Relaxed structures from a DFT study of interstitial H at the extrinsic stacking fault on (111) in Si (Fd-3m)

They can include metastable forms, forms that only their symmetry keeps from distorting, and reference structures, such as a clean host or a free molecule. Many lattices were held, and may come from another functional. Learned potentials proposed many of the starting structures, and made any amorphous part.

A periodic cell with the fault and a point defect at one site (1 H and 240 Si atoms, charge +1), relaxed in r2SCAN:
241
Lattice="11.54 -6.6626 0 0 13.3252 0 0 0 31.4439" pbc="T T T"
Si 9.616 -3.333 2.333
Si 3.845 -0.002 2.334
Si 7.692 -0.002 2.334
Si 11.538 -0.001 2.334
Si 1.922 3.33 2.335
Si 5.768 3.329 2.334
Si 9.615 3.33 2.333
Si 3.845 6.661 2.333
Si 7.694 6.662 2.33
Si 1.922 9.993 2.334
Si 5.768 9.992 2.333
Si -0.001 13.324 2.333
Si 7.693 -4.442 3.115
Si 1.922 -1.111 3.116
Si 5.769 -1.112 3.116
Si 9.616 -1.112 3.116
Si -0.001 2.22 3.117
Si 3.845 2.219 3.117
Si 7.692 2.219 3.116
Si 11.539 2.22 3.116
Si 1.922 5.551 3.116
Si 5.772 5.553 3.11
Si 9.616 5.551 3.115
Si 3.845 8.882 3.116
Si 7.694 -4.441 5.469
Si 1.925 -1.112 5.471
Si 5.771 -1.111 5.471
Si 9.617 -1.11 5.471
Si 0 2.22 5.472
Si 3.849 2.218 5.472
Si 7.695 2.22 5.47
Si 1.924 5.554 5.471
Si 5.78 5.557 5.463
Si 9.619 5.551 5.469
Si 0.001 8.883 5.471
Si 3.848 8.883 5.47
Si 3.857 4.446 6.235
Si 3.849 -2.222 6.254
Si 7.695 -2.221 6.254
Si 1.923 1.109 6.254
Si 5.773 1.109 6.255
Si 9.618 1.111 6.254
Si 0.001 4.441 6.253
Si 7.698 4.442 6.252
Si 1.925 7.775 6.255
Si 5.773 7.775 6.253
Si 9.616 7.772 6.252
Si 0.002 11.104 6.254
Si 7.695 -2.218 8.608
Si 11.534 -2.209 8.611
Si 1.932 1.095 8.612
Si 5.778 1.107 8.61
Si 9.617 1.112 8.608
Si 7.703 4.442 8.606
Si 3.881 4.459 8.587
Si 1.927 7.778 8.61
Si 5.777 7.777 8.607
Si 9.611 7.767 8.606
Si 0.005 11.1 8.609
Si 3.851 11.1 8.608
Si 1.944 3.34 9.322
Si 5.775 -3.33 9.397
Si 9.617 -3.339 9.385
Si 3.858 -0.006 9.394
Si 7.7 -0.001 9.4
Si 5.786 3.328 9.391
Si 9.622 3.33 9.397
Si 0.003 6.671 9.393
Si 3.853 6.673 9.392
Si 7.692 6.659 9.399
Si 11.534 6.662 9.387
Si 1.929 9.997 9.4
Si 2.259 3.519 11.626
Si 9.545 -3.309 11.736
Si 3.847 -0.012 11.743
Si 11.532 0.002 11.743
Si 5.828 3.339 11.744
Si 9.624 3.306 11.75
Si 11.517 6.577 11.739
Si 3.879 6.696 11.745
Si 5.759 -3.322 11.75
Si 7.694 -0.007 11.753
Si 7.692 6.658 11.753
Si 1.925 9.993 11.753
H 1.027 2.728 12.244
Si 5.772 -1.111 12.552
Si 9.618 -1.107 12.564
Si 3.943 2.198 12.558
Si 7.718 2.204 12.555
Si 9.588 5.512 12.559
Si 1.946 5.633 12.561
Si 5.776 5.552 12.553
Si 0.008 8.88 12.553
Si 3.85 8.902 12.555
Si 7.657 8.874 12.558
Si 1.929 12.21 12.564
Si 11.218 -4.634 12.679
Si 5.765 -1.121 14.925
Si 9.611 -1.117 14.936
Si 3.847 2.214 14.928
Si 7.686 2.208 14.928
Si 11.532 2.214 14.926
Si 1.921 5.548 14.93
Si 5.766 5.545 14.926
Si 9.602 5.531 14.934
Si 3.836 8.876 14.928
Si 7.673 8.874 14.933
Si 1.919 12.206 14.935
Si 11.49 -4.476 15.01
Si 9.577 -3.33 15.746
Si 3.844 -0.01 15.715
Si 7.684 -0.011 15.719
Si 11.534 -0.005 15.716
Si 1.911 3.319 15.69
Si 5.767 3.327 15.718
Si 9.606 3.313 15.722
Si 11.525 6.619 15.745
Si 3.845 6.655 15.718
Si 7.685 6.653 15.72
Si 1.914 9.983 15.719
Si 5.754 9.986 15.721
Si 9.598 -3.337 18.09
Si 3.841 -0.008 18.067
Si 7.685 -0.01 18.07
Si 11.535 -0.008 18.068
Si 1.909 3.318 18.053
Si 5.764 3.323 18.068
Si 9.608 3.319 18.072
Si 11.53 6.642 18.09
Si 3.84 6.653 18.068
Si 7.685 6.653 18.071
Si 1.916 9.984 18.07
Si 5.76 9.985 18.072
Si 3.835 4.43 18.845
Si 7.676 -2.226 18.866
Si 11.532 -2.23 18.852
Si 1.916 1.099 18.852
Si 5.763 1.103 18.855
Si 9.609 1.098 18.856
Si 7.686 4.432 18.856
Si 11.531 4.422 18.866
Si 1.918 7.764 18.855
Si 5.762 7.763 18.856
Si 9.606 7.762 18.862
Si 3.838 11.096 18.855
Si 7.684 -2.228 21.236
Si 11.535 -2.23 21.227
Si 1.917 1.103 21.227
Si 5.764 1.103 21.228
Si 9.611 1.1 21.229
Si 3.837 4.432 21.222
Si 7.687 4.433 21.229
Si 11.533 4.43 21.236
Si 1.917 7.765 21.228
Si 5.763 7.764 21.229
Si 9.609 7.764 21.234
Si 3.839 11.097 21.229
Si 9.61 -3.339 22.015
Si 3.84 -0.007 22.014
Si 7.687 -0.007 22.018
Si 11.535 -0.009 22.014
Si 1.917 3.323 22.014
Si 5.762 3.324 22.012
Si 9.609 3.321 22.018
Si 3.84 6.652 22.012
Si 7.686 6.654 22.017
Si 11.535 6.654 22.015
Si 1.918 9.985 22.017
Si 5.761 9.985 22.017
Si 9.611 -3.338 24.368
Si 3.841 -0.007 24.367
Si 7.687 -0.006 24.37
Si 11.535 -0.008 24.367
Si 1.918 3.324 24.367
Si 5.763 3.325 24.366
Si 9.61 3.323 24.37
Si 3.841 6.654 24.366
Si 7.687 6.655 24.369
Si 11.535 6.655 24.368
Si 1.918 9.986 24.369
Si 5.763 9.986 24.369
Si 11.535 -4.449 25.149
Si 5.764 -1.117 25.149
Si 9.611 -1.117 25.15
Si 3.841 2.214 25.149
Si 11.534 2.214 25.15
Si 1.918 5.545 25.149
Si 5.764 5.545 25.15
Si 9.611 5.545 25.149
Si 7.688 8.877 25.149
Si 1.918 12.208 25.15
Si 7.686 2.215 25.15
Si 3.841 8.875 25.15
Si 11.535 -4.447 27.503
Si 5.765 -1.116 27.504
Si 9.612 -1.116 27.504
Si 3.842 2.215 27.504
Si 7.688 2.216 27.504
Si 11.535 2.215 27.504
Si 1.919 5.547 27.504
Si 5.765 5.546 27.504
Si 9.612 5.547 27.504
Si 3.842 8.877 27.504
Si 7.688 8.878 27.503
Si 1.918 12.209 27.504
Si 7.689 -2.226 28.286
Si 11.536 -2.226 28.286
Si 1.919 1.106 28.286
Si 5.765 1.105 28.286
Si 9.612 1.105 28.286
Si 3.842 4.436 28.286
Si 7.689 4.437 28.286
Si 11.535 4.437 28.286
Si 1.918 7.768 28.286
Si 5.765 7.768 28.286
Si 9.613 7.768 28.285
Si 3.842 11.099 28.286
Si 7.69 -2.224 30.64
Si 11.537 -2.224 30.64
Si 1.92 1.107 30.64
Si 5.766 1.107 30.641
Si 9.613 1.107 30.64
Si 3.843 4.438 30.641
Si 7.69 4.438 30.64
Si 11.536 4.439 30.641
Si 1.919 7.77 30.641
Si 5.767 7.77 30.64
Si 9.614 7.77 30.639
Si 3.843 11.101 30.64
Si 9.614 -3.334 31.423
Si 3.843 -0.003 31.423
Si 7.69 -0.003 31.423
Si 11.537 -0.003 31.423
Si 1.92 3.328 31.424
Si 5.767 3.328 31.423
Si 9.614 3.328 31.423
Si 3.843 6.66 31.423
Si 7.691 6.66 31.421
Si 11.537 6.66 31.423
Si 1.92 9.991 31.423
Si 5.767 9.991 31.423

A periodic cell with the fault and a point defect at one site (1 H and 240 Si atoms, charge +1), relaxed in r2SCAN:
241
Lattice="11.54 -6.6626 0 0 13.3252 0 0 0 31.4439" pbc="T T T"
Si 5.771 -3.331 2.333
Si 9.617 -3.33 2.334
Si 0.002 0.002 2.331
Si 3.848 0.001 2.335
Si 7.693 0.002 2.331
Si 1.924 3.333 2.334
Si 5.771 3.333 2.334
Si 9.618 3.333 2.333
Si 0 6.664 2.333
Si 3.847 6.663 2.331
Si 7.695 6.664 2.333
Si 1.924 9.994 2.333
Si 7.694 -4.441 3.116
Si 1.924 -1.11 3.114
Si 5.772 -1.11 3.114
Si 9.616 -1.108 3.113
Si 0 2.222 3.114
Si 3.848 2.222 3.116
Si 7.695 2.222 3.114
Si 1.924 5.554 3.114
Si 5.771 5.554 3.114
Si 9.62 5.555 3.112
Si 0.001 8.885 3.116
Si 3.848 8.882 3.112
Si 7.694 -4.44 5.471
Si 11.538 -4.44 5.468
Si 1.923 -1.112 5.468
Si 5.772 -1.112 5.467
Si 9.613 -1.107 5.466
Si 3.848 2.222 5.47
Si 7.697 2.222 5.467
Si 1.922 5.555 5.468
Si 5.773 5.556 5.468
Si 9.623 5.556 5.465
Si 0.001 8.885 5.471
Si 3.847 8.879 5.465
Si 11.536 -2.217 6.241
Si 1.923 1.111 6.246
Si 5.774 1.11 6.245
Si 3.848 4.446 6.246
Si 7.7 4.446 6.241
Si 3.848 11.099 6.24
Si 9.617 -5.55 6.254
Si 7.694 -2.22 6.254
Si 9.619 1.112 6.254
Si 1.924 7.775 6.254
Si 5.772 7.775 6.254
Si 0.001 11.105 6.254
Si 9.616 -5.55 8.609
Si 7.694 -2.221 8.609
Si 11.525 -2.21 8.592
Si 1.917 1.108 8.599
Si 5.779 1.108 8.599
Si 9.619 1.113 8.609
Si 3.848 4.452 8.599
Si 7.712 4.453 8.591
Si 1.923 7.775 8.61
Si 5.773 7.775 8.609
Si 0.001 11.104 8.609
Si 3.848 11.086 8.591
Si 3.848 -0.016 9.347
Si 5.787 3.341 9.347
Si 5.772 -3.331 9.396
Si 9.616 -3.331 9.396
Si 7.698 -0.001 9.393
Si 1.911 3.341 9.35
Si 9.62 3.332 9.396
Si 0.001 6.665 9.396
Si 3.848 6.668 9.393
Si 7.695 6.666 9.396
Si 11.538 6.662 9.393
Si 1.923 9.994 9.396
Si 3.847 -0.071 11.699
Si 7.701 -0.003 11.746
Si 1.862 3.368 11.703
Si 5.831 3.367 11.699
Si 3.847 6.672 11.746
Si 11.534 6.66 11.745
Si 5.771 -3.333 11.751
Si 9.614 -3.329 11.751
Si 11.538 0.003 11.751
Si 9.62 3.334 11.751
Si 7.696 6.665 11.751
Si 1.923 9.992 11.751
Si 3.847 2.221 12.142
Si 11.53 -4.451 12.545
Si 7.694 -4.441 12.546
Si 5.785 -1.112 12.545
Si 9.621 -1.111 12.547
Si 7.703 2.212 12.545
Si 1.928 5.568 12.545
Si 5.766 5.566 12.545
Si 9.614 5.552 12.546
Si 0 8.885 12.546
Si 3.847 8.889 12.547
Si 1.91 12.213 12.545
H 3.882 2.209 13.734
Si 11.531 -4.451 14.92
Si 7.695 -4.44 14.92
Si 5.785 -1.112 14.921
Si 9.621 -1.11 14.92
Si 7.704 2.212 14.921
Si 1.928 5.568 14.921
Si 5.767 5.567 14.921
Si 9.615 5.552 14.92
Si 0.001 8.886 14.921
Si 3.848 8.889 14.92
Si 1.911 12.214 14.921
Si 3.849 2.223 15.323
Si 5.771 -3.333 15.715
Si 9.615 -3.328 15.715
Si 7.701 -0.002 15.72
Si 11.538 0.004 15.715
Si 9.62 3.334 15.715
Si 3.848 6.672 15.72
Si 7.697 6.666 15.715
Si 11.535 6.66 15.72
Si 1.924 9.993 15.715
Si 3.848 -0.069 15.766
Si 1.863 3.368 15.761
Si 5.833 3.369 15.767
Si 5.773 -3.331 18.068
Si 9.617 -3.33 18.068
Si 3.848 -0.016 18.114
Si 7.699 0 18.071
Si 1.911 3.341 18.111
Si 5.787 3.342 18.115
Si 9.62 3.332 18.068
Si 0.002 6.666 18.068
Si 3.848 6.668 18.071
Si 7.695 6.666 18.068
Si 11.538 6.662 18.071
Si 1.924 9.995 18.068
Si 9.617 -5.549 18.857
Si 7.694 -2.221 18.858
Si 11.525 -2.21 18.875
Si 1.918 1.108 18.867
Si 5.778 1.108 18.867
Si 9.62 1.113 18.857
Si 3.848 4.451 18.867
Si 7.712 4.453 18.877
Si 1.923 7.775 18.857
Si 5.773 7.775 18.857
Si 0.002 11.104 18.857
Si 3.848 11.086 18.877
Si 9.618 -5.55 21.231
Si 7.694 -2.22 21.232
Si 11.537 -2.217 21.244
Si 1.923 1.111 21.239
Si 5.774 1.111 21.24
Si 9.619 1.113 21.231
Si 3.848 4.445 21.239
Si 7.701 4.447 21.246
Si 1.924 7.774 21.231
Si 5.772 7.774 21.231
Si 0.002 11.106 21.231
Si 3.848 11.1 21.245
Si 5.775 -3.332 22.023
Si 9.615 -3.331 22.022
Si -0.001 0 22.02
Si 3.848 0 22.021
Si 7.698 0 22.02
Si 1.924 3.334 22.021
Si 5.774 3.334 22.021
Si 9.622 3.332 22.023
Si 0.001 6.668 22.022
Si 3.848 6.667 22.02
Si 7.696 6.668 22.023
Si 1.922 9.993 22.023
Si 5.772 -3.331 24.374
Si 9.617 -3.331 24.374
Si 0.001 0.001 24.372
Si 3.848 0.001 24.373
Si 7.695 0.001 24.372
Si 1.924 3.333 24.373
Si 5.772 3.333 24.373
Si 9.619 3.332 24.374
Si 0.001 6.665 24.374
Si 3.848 6.665 24.372
Si 7.695 6.666 24.374
Si 1.923 9.995 24.374
Si 7.695 -4.44 25.157
Si 1.924 -1.109 25.153
Si 5.772 -1.109 25.153
Si 9.618 -1.109 25.154
Si 0.001 2.222 25.153
Si 3.848 2.222 25.153
Si 7.695 2.222 25.153
Si 1.925 5.554 25.153
Si 5.771 5.554 25.153
Si 9.618 5.554 25.154
Si 0.001 8.885 25.157
Si 3.848 8.885 25.154
Si 7.695 -4.44 27.509
Si 1.924 -1.109 27.507
Si 5.771 -1.109 27.507
Si 9.618 -1.109 27.507
Si 0.001 2.222 27.507
Si 3.848 2.222 27.506
Si 7.694 2.222 27.507
Si 1.924 5.554 27.507
Si 5.771 5.553 27.506
Si 9.618 5.553 27.507
Si 0.001 8.885 27.509
Si 3.848 8.885 27.507
Si 9.618 -5.551 28.289
Si 3.848 -2.219 28.288
Si 7.695 -2.219 28.289
Si 1.925 1.112 28.288
Si 5.771 1.112 28.288
Si 9.617 1.112 28.288
Si 0.001 4.443 28.288
Si 3.848 4.443 28.288
Si 7.694 4.443 28.288
Si 1.925 7.774 28.289
Si 5.771 7.774 28.288
Si 0.001 11.106 28.289
Si 9.618 -5.551 30.642
Si 3.848 -2.22 30.642
Si 7.694 -2.22 30.642
Si 1.925 1.112 30.642
Si 5.77 1.112 30.642
Si 9.617 1.112 30.642
Si 0.001 4.443 30.642
Si 3.847 4.442 30.641
Si 7.694 4.443 30.642
Si 1.924 7.774 30.642
Si 5.771 7.774 30.642
Si 0.001 11.106 30.642
Si 5.771 -3.33 31.424
Si 9.618 -3.33 31.424
Si 0.002 0.002 31.423
Si 3.848 0.001 31.424
Si 7.694 0.002 31.422
Si 1.924 3.333 31.424
Si 5.771 3.333 31.424
Si 9.618 3.333 31.423
Si 0.001 6.664 31.424
Si 3.848 6.663 31.422
Si 7.694 6.664 31.423
Si 1.924 9.995 31.424
